Relaxed structures from a DFT study of these cases:
- the reaction Cu* + HCl(g) + PMe3(g) → CuCl(PMe3)(g) + 0.5 H2(g) at the added Cu atom (originally bonded to 3 Cu) on Cu(111) with an adatom
- the etch reaction Cu(s) + HCl(g) + PMe3(g) → CuCl(PMe3)(g) + 0.5 H2(g) of bulk Cu (Fm-3m)
- the reaction CuCl(PMe3)* → CuCl(PMe3)(g) at the added Cu atom (originally bonded to 3 Cu) on Cu(111) with an adatom
- the added Cu atom (originally bonded to 3 Cu) carrying 1 Cl on Cu(111) with an adatom
- the added Cu atom (originally bonded to 3 Cu) carrying 1 Cl and 1 PMe3 on Cu(111) with an adatom
- the reaction CuCl* + PMe3(g) → CuCl(PMe3)* at the added Cu atom (originally bonded to 3 Cu) on Cu(111) with an adatom

They can include metastable forms and reference structures, such as a clean host or a free molecule. Learned potentials proposed many of the starting structures, and made any amorphous part.

A slab (C3ClCu76H9P), relaxed in r2SCAN+rVV10 with the first 25 atoms held:
90
Lattice="12.5875 0 0 6.2938 10.9011 0 0 0 25" pbc="T T F"
Cu 1.259 0.727 6
Cu 3.776 0.727 6
Cu 6.294 0.727 6
Cu 8.811 0.727 6
Cu 11.329 0.727 6
Cu 2.518 2.907 6
Cu 5.035 2.907 6
Cu 7.553 2.907 6
Cu 10.07 2.907 6
Cu 12.588 2.907 6
Cu 3.776 5.087 6
Cu 6.294 5.087 6
Cu 8.811 5.087 6
Cu 11.329 5.087 6
Cu 13.846 5.087 6
Cu 5.035 7.267 6
Cu 7.553 7.267 6
Cu 10.07 7.267 6
Cu 12.588 7.267 6
Cu 15.105 7.267 6
Cu 6.294 9.448 6
Cu 8.811 9.448 6
Cu 11.329 9.448 6
Cu 13.846 9.448 6
Cu 16.364 9.448 6
Cu 2.516 1.455 8.031
Cu 5.033 1.452 8.032
Cu 7.552 1.455 8.035
Cu 10.068 1.454 8.034
Cu 12.588 1.453 8.027
Cu 3.773 3.636 8.03
Cu 6.287 3.631 8.023
Cu 8.818 3.633 8.024
Cu 11.324 3.637 8.036
Cu 13.846 3.634 8.029
Cu 7.542 5.821 8.04
Cu 10.073 5.809 8.029
Cu 12.585 5.815 8.036
Cu 15.108 5.814 8.033
Cu 8.809 8 8.027
Cu 11.328 7.991 8.037
Cu 13.847 7.993 8.034
Cu 16.365 7.993 8.037
Cu 7.55 10.177 8.034
Cu 10.07 10.178 8.031
Cu 12.587 10.173 8.033
Cu 15.105 10.173 8.033
Cu 17.624 10.173 8.034
Cu 5.055 5.823 8.077
Cu 6.297 7.979 8.071
Cu 7.542 4.32 10.019
Cu 8.844 6.568 10.019
Cu 2.52 0.009 10.072
Cu 5.038 0 10.07
Cu 7.553 -0.001 10.069
Cu 10.068 0.003 10.071
Cu 12.586 0.005 10.071
Cu 3.771 2.177 10.069
Cu 6.288 2.167 10.067
Cu 8.813 2.178 10.075
Cu 11.335 2.175 10.057
Cu 13.844 2.181 10.067
Cu 5.018 4.337 10.064
Cu 10.076 4.353 10.103
Cu 12.592 4.359 10.062
Cu 15.099 4.359 10.068
Cu 11.328 6.538 10.09
Cu 13.841 6.539 10.071
Cu 16.347 6.543 10.071
Cu 10.083 8.736 10.064
Cu 12.589 8.72 10.071
Cu 15.1 8.724 10.072
Cu 17.607 8.735 10.067
Cu 7.563 8.755 10.063
Cu 6.297 6.537 10.202
Cu 8.719 5.159 11.997
Cl 6.968 6.547 12.446
H 9.755 1.815 12.776
H 11.945 3.665 12.785
P 9.722 4.072 13.621
H 8.281 2.132 13.695
C 9.36 2.29 13.678
C 11.538 4.14 13.682
H 11.871 5.178 13.692
H 9.813 1.828 14.558
H 11.916 3.623 14.568
C 9.216 4.663 15.27
H 8.133 4.577 15.364
H 9.481 5.716 15.372
H 9.699 4.089 16.064

A slab (C3ClCu76H9P), relaxed in r2SCAN+rVV10 with the first 25 atoms held:
90
Lattice="12.5875 0 0 6.2938 10.9011 0 0 0 25" pbc="T T F"
Cu 1.259 0.727 6
Cu 3.776 0.727 6
Cu 6.294 0.727 6
Cu 8.811 0.727 6
Cu 11.329 0.727 6
Cu 2.518 2.907 6
Cu 5.035 2.907 6
Cu 7.553 2.907 6
Cu 10.07 2.907 6
Cu 12.588 2.907 6
Cu 3.776 5.087 6
Cu 6.294 5.087 6
Cu 8.811 5.087 6
Cu 11.329 5.087 6
Cu 13.846 5.087 6
Cu 5.035 7.267 6
Cu 7.553 7.267 6
Cu 10.07 7.267 6
Cu 12.588 7.267 6
Cu 15.105 7.267 6
Cu 6.294 9.448 6
Cu 8.811 9.448 6
Cu 11.329 9.448 6
Cu 13.846 9.448 6
Cu 16.364 9.448 6
Cu 2.516 1.453 8.03
Cu 5.032 1.453 8.032
Cu 7.552 1.455 8.033
Cu 10.07 1.454 8.034
Cu 12.591 1.452 8.027
Cu 3.774 3.637 8.029
Cu 6.287 3.632 8.022
Cu 8.817 3.632 8.02
Cu 11.327 3.637 8.032
Cu 13.846 3.635 8.03
Cu 7.545 5.821 8.037
Cu 10.07 5.813 8.034
Cu 12.585 5.813 8.035
Cu 15.107 5.814 8.031
Cu 8.807 8 8.037
Cu 11.329 7.989 8.037
Cu 13.847 7.993 8.035
Cu 16.364 7.993 8.034
Cu 7.551 10.167 8.049
Cu 10.07 10.18 8.03
Cu 12.586 10.172 8.034
Cu 15.106 10.174 8.032
Cu 17.624 10.175 8.034
Cu 5.052 5.823 8.069
Cu 6.299 7.986 8.067
Cu 7.542 4.318 10.028
Cu 8.847 6.559 10.029
Cu 2.522 0.012 10.073
Cu 5.039 0.004 10.071
Cu 7.552 -0.001 10.068
Cu 10.065 0.005 10.074
Cu 12.58 0.011 10.072
Cu 1.259 2.182 10.065
Cu 3.773 2.179 10.068
Cu 6.287 2.17 10.063
Cu 8.812 2.176 10.072
Cu 11.335 2.175 10.055
Cu 5.024 4.343 10.069
Cu 10.078 4.345 10.091
Cu 12.592 4.357 10.069
Cu 15.102 4.36 10.067
Cu 11.331 6.534 10.091
Cu 13.842 6.537 10.069
Cu 16.347 6.541 10.071
Cu 10.094 8.744 10.054
Cu 12.59 8.72 10.073
Cu 15.097 8.722 10.072
Cu 17.596 8.738 10.06
Cu 7.554 8.756 10.105
Cu 6.278 6.525 10.157
Cu 8.752 5.16 11.994
Cl 7.416 7.062 12.244
H 11.133 2.591 12.84
H 8.44 1.739 12.888
C 10.97 3.224 13.715
P 9.267 3.859 13.672
H 11.679 4.052 13.663
C 8.255 2.351 13.775
H 7.196 2.613 13.785
H 11.145 2.643 14.623
H 8.503 1.777 14.67
C 9.051 4.63 15.311
H 8.021 4.973 15.416
H 9.706 5.497 15.391
H 9.284 3.925 16.112

A slab (C3ClCu76H9P), relaxed in r2SCAN+rVV10 with the first 25 atoms held:
90
Lattice="12.5875 0 0 6.2938 10.9011 0 0 0 25" pbc="T T F"
Cu 1.259 0.727 6
Cu 3.776 0.727 6
Cu 6.294 0.727 6
Cu 8.811 0.727 6
Cu 11.329 0.727 6
Cu 2.518 2.907 6
Cu 5.035 2.907 6
Cu 7.553 2.907 6
Cu 10.07 2.907 6
Cu 12.588 2.907 6
Cu 3.776 5.087 6
Cu 6.294 5.087 6
Cu 8.811 5.087 6
Cu 11.329 5.087 6
Cu 13.846 5.087 6
Cu 5.035 7.267 6
Cu 7.553 7.267 6
Cu 10.07 7.267 6
Cu 12.588 7.267 6
Cu 15.105 7.267 6
Cu 6.294 9.448 6
Cu 8.811 9.448 6
Cu 11.329 9.448 6
Cu 13.846 9.448 6
Cu 16.364 9.448 6
Cu 2.519 1.453 8.031
Cu 5.035 1.453 8.027
Cu 7.555 1.454 8.034
Cu 10.069 1.455 8.034
Cu 12.59 1.452 8.031
Cu 3.776 3.633 8.027
Cu 6.299 3.636 8.035
Cu 8.806 3.633 8.026
Cu 11.334 3.632 8.026
Cu 13.85 3.634 8.031
Cu 5.037 5.815 8.035
Cu 7.549 5.809 8.026
Cu 10.081 5.821 8.041
Cu 15.103 5.813 8.033
Cu 6.295 7.992 8.036
Cu 8.813 7.999 8.026
Cu 13.844 7.992 8.037
Cu 16.363 7.993 8.033
Cu 7.553 10.176 8.031
Cu 10.073 10.176 8.031
Cu 12.586 10.172 8.035
Cu 15.104 10.173 8.033
Cu 17.622 10.173 8.032
Cu 12.571 5.82 8.073
Cu 11.327 7.976 8.073
Cu 10.077 4.321 10.021
Cu 8.781 6.567 10.021
Cu 2.517 0.007 10.07
Cu 5.037 0.006 10.067
Cu 7.555 0.003 10.07
Cu 1.265 2.175 10.07
Cu 3.778 2.181 10.067
Cu 6.288 2.176 10.056
Cu 8.81 2.179 10.081
Cu 11.334 2.166 10.065
Cu 12.607 4.335 10.061
Cu 2.524 4.359 10.067
Cu 5.029 4.357 10.057
Cu 7.544 4.354 10.1
Cu 3.78 6.54 10.071
Cu 6.293 6.539 10.083
Cu 13.865 6.544 10.069
Cu 5.034 8.719 10.07
Cu 7.542 8.733 10.066
Cu 12.599 8.734 10.069
Cu 15.11 8.723 10.07
Cu 10.059 8.751 10.061
Cu 6.292 10.9 10.069
Cu 16.364 10.9 10.069
Cu 11.323 6.538 10.205
Cu 8.897 5.137 12.001
Cl 10.826 6.243 12.47
H 6.865 2.247 12.779
H 5.39 4.719 12.795
P 7.626 4.371 13.622
H 8.369 2.072 13.685
C 7.398 2.569 13.677
C 5.93 5.021 13.696
H 5.952 6.111 13.723
H 6.828 2.275 14.561
H 5.406 4.642 14.577
C 8.303 4.763 15.27
H 9.3 4.33 15.36
H 8.395 5.844 15.373
H 7.663 4.373 16.064

A slab (C3ClCu76H9P), relaxed in r2SCAN+rVV10 with the first 25 atoms held:
90
Lattice="12.5875 0 0 6.2938 10.9011 0 0 0 25" pbc="T T F"
Cu 1.259 0.727 6
Cu 3.776 0.727 6
Cu 6.294 0.727 6
Cu 8.811 0.727 6
Cu 11.329 0.727 6
Cu 2.518 2.907 6
Cu 5.035 2.907 6
Cu 7.553 2.907 6
Cu 10.07 2.907 6
Cu 12.588 2.907 6
Cu 3.776 5.087 6
Cu 6.294 5.087 6
Cu 8.811 5.087 6
Cu 11.329 5.087 6
Cu 13.846 5.087 6
Cu 5.035 7.267 6
Cu 7.553 7.267 6
Cu 10.07 7.267 6
Cu 12.588 7.267 6
Cu 15.105 7.267 6
Cu 6.294 9.448 6
Cu 8.811 9.448 6
Cu 11.329 9.448 6
Cu 13.846 9.448 6
Cu 16.364 9.448 6
Cu 2.516 1.455 8.031
Cu 5.032 1.451 8.031
Cu 7.553 1.454 8.034
Cu 10.069 1.453 8.033
Cu 12.588 1.454 8.027
Cu 3.773 3.636 8.031
Cu 6.288 3.631 8.024
Cu 8.819 3.632 8.025
Cu 11.323 3.637 8.039
Cu 13.845 3.635 8.029
Cu 7.542 5.821 8.042
Cu 10.075 5.807 8.027
Cu 12.586 5.815 8.037
Cu 15.109 5.814 8.034
Cu 8.81 8.001 8.024
Cu 11.327 7.991 8.037
Cu 13.847 7.994 8.034
Cu 16.366 7.992 8.037
Cu 7.55 10.178 8.032
Cu 10.07 10.177 8.032
Cu 12.587 10.173 8.033
Cu 15.106 10.173 8.033
Cu 17.625 10.171 8.034
Cu 5.055 5.822 8.078
Cu 6.298 7.976 8.074
Cu 7.543 4.319 10.019
Cu 8.845 6.571 10.013
Cu 2.518 0.009 10.071
Cu 10.069 0.001 10.07
Cu 12.585 0.006 10.068
Cu 3.77 2.176 10.07
Cu 6.288 2.163 10.065
Cu 8.813 2.175 10.075
Cu 11.332 2.175 10.057
Cu 13.843 2.181 10.067
Cu 5.017 4.335 10.063
Cu 10.07 4.358 10.11
Cu 12.59 4.358 10.062
Cu 15.098 4.358 10.068
Cu 11.327 6.538 10.09
Cu 13.842 6.539 10.07
Cu 16.347 6.542 10.071
Cu 10.081 8.735 10.066
Cu 12.588 8.719 10.07
Cu 15.1 8.722 10.07
Cu 17.611 8.733 10.069
Cu 7.565 8.752 10.061
Cu 11.331 10.9 10.07
Cu 13.846 10.898 10.069
Cu 6.302 6.536 10.212
Cu 8.697 5.171 11.997
Cl 6.842 6.386 12.48
H 11.957 3.676 12.737
H 9.731 1.867 12.825
P 9.764 4.141 13.618
C 11.582 4.184 13.629
H 11.93 5.217 13.595
C 9.379 2.367 13.731
H 8.299 2.229 13.793
H 11.977 3.691 14.521
H 9.859 1.917 14.603
C 9.319 4.782 15.267
H 9.614 5.83 15.336
H 8.237 4.727 15.393
H 9.811 4.214 16.059

A molecule (C3ClCuH9P), relaxed in r2SCAN+rVV10:
15
C3ClCuH9P
Cu -1.614 -1.686 0.576
Cl -3.003 -3.13 1.071
P -0.199 -0.21 0.071
C 0.74 -0.516 -1.46
C -0.876 1.462 -0.193
C 1.113 0.072 1.304
H 1.444 0.296 -1.654
H 0.05 -0.604 -2.299
H 1.287 -1.454 -1.37
H -0.082 2.168 -0.443
H -1.384 1.797 0.711
H -1.605 1.436 -1.003
H 0.665 0.378 2.249
H 1.661 -0.854 1.472
H 1.805 0.845 0.966
